Crystal record: RbCsI2Se6 (Pm)

This crystal was built from RbKI2O6 (Pm; itself a constructed crystal) by replacing K by Cs, then replacing O by Se.

The geometry is from HSE06 (our DFT code, 420 eV cutoff) under symmetry constraints. Single-point runs followed with LAK (VASP). Values from r2SCAN (our DFT code) follow a separate relaxation.

Computing times, on virtual CPUs of a shared AMD EPYC server
Method | k-points | One run
HSE06 (our DFT code) | 5×3×3 | 90 s on 4 CPUs
HSE06 (VASP) | 3×2×2 | not given
r2SCAN (our DFT code) | 5×3×3 | 1.9 min on 1 CPU
LAK (VASP) | 5×3×3 | not given
TASK (VASP) | 5×3×3 | not given
PBE0 (VASP) | 3×2×2 | not given
One run is the wall time to compute the 10-atom cell from scratch, at fixed geometry with those k-points, plus any analysis of its bands, orbitals and charges, which differs between methods. Semilocal runs correct the energies, forces and stresses of HSE06 (VASP) for a coarse k-mesh, and a single run's time leaves them out.

An atom moved by 2.8 Å as the cell relaxed, so its bonds may not be those that it was built with. The cell's proportions changed by 82% as it relaxed. Spin-orbit coupling is left out of the properties listed below, though the crystal holds I. The formation energy's elemental references include the I2 molecule.

{"space_group": "Pm (No. 6)", "abc_angstrom": [5.8, 7.79, 8.808], "angles": [90, 96.13, 90], "sites": [["Se", "1a", 0.0546, 0, 0.3786], ["Se", "1b", 0.0581, 0.5, 0.8771], ["Se", "2c", 0.0298, 0.2348, 0.2315], ["Se", "2c", 0.0296, 0.2646, 0.731], ["Cs", "1b", 0.5108, 0.5, 0.4907], ["Rb", "1a", 0.4529, 0, 0.9894], ["I", "1a", 0.5328, 0, 0.5492], ["I", "1b", 0.5443, 0.5, 0.0354]]}

Property | HSE06 | r2SCAN | LAK
Band gap (eV) | 0.83 | 0.26 | 0.46
Formation energy (eV/atom) | −0.445 | −0.542 | n/a
Volume per atom (Å³) | 39.56 | 38.45 | n/a
Harmonic-mean electron mass (m_e) | n/a | n/a | 0.400

In HSE06 the gap is direct. PBEsol in our DFT code disagrees on the volume per atom, giving 35.18 Å³. The machine-learned potential MACE-MPA-0 has no result, as it relaxes the crystal to another structure.

At 0 K, PBEsol in our DFT code finds a vibration that is very soft or unstable.